Relaxed crystal structures

La3Al2Ge2 (Immm), relaxed in r2SCAN:
{"group": "Immm", "cell": {"a": 4.175, "b": 4.549, "c": 19.331}, "sites": [["La", "2a", 0, 0, 0], ["La", "4j", 0.5, 0, 0.1873], ["Al", "4i", 0, 0, 0.434], ["Ge", "4j", 0.5, 0, 0.3591]]}

La3Al2Ge2 (Immm), no spin, relaxed in r2SCAN:
{"group": "Immm", "cell": {"a": 4.166, "b": 4.582, "c": 19.25}, "sites": [["La", "2a", 0, 0, 0], ["La", "4j", 0.5, 0, 0.186], ["Al", "4i", 0, 0, 0.4336], ["Ge", "4j", 0.5, 0, 0.3569]]}

Pr3Ge2Si2 (Immm), relaxed in r2SCAN:
{"group": "Immm", "cell": {"a": 4.055, "b": 4.479, "c": 18.241}, "sites": [["Pr", "2a", 0, 0, 0], ["Pr", "4j", 0.5, 0, 0.1807], ["Ge", "4j", 0.5, 0, 0.3523], ["Si", "4i", 0, 0, 0.4359]]}

La3Pd2Ge2 (Immm), relaxed in r2SCAN:
{"group": "Immm", "cell": {"a": 4.494, "b": 4.313, "c": 18.418}, "sites": [["La", "2a", 0, 0, 0], ["La", "4j", 0.5, 0, 0.1807], ["Pd", "4i", 0, 0, 0.428], ["Ge", "4j", 0.5, 0, 0.3575]]}

La3Zn2Ge2 (Immm), relaxed in r2SCAN:
{"group": "Immm", "cell": {"a": 4.229, "b": 4.463, "c": 18.922}, "sites": [["La", "2a", 0, 0, 0], ["La", "4j", 0.5, 0, 0.1861], ["Zn", "4i", 0, 0, 0.4357], ["Ge", "4j", 0.5, 0, 0.3601]]}

La3Zn2Ge2 (Immm), no spin, relaxed in r2SCAN:
{"group": "Immm", "cell": {"a": 4.242, "b": 4.479, "c": 18.773}, "sites": [["La", "2a", 0, 0, 0], ["La", "4j", 0.5, 0, 0.1846], ["Zn", "4i", 0, 0, 0.4355], ["Ge", "4j", 0.5, 0, 0.3593]]}
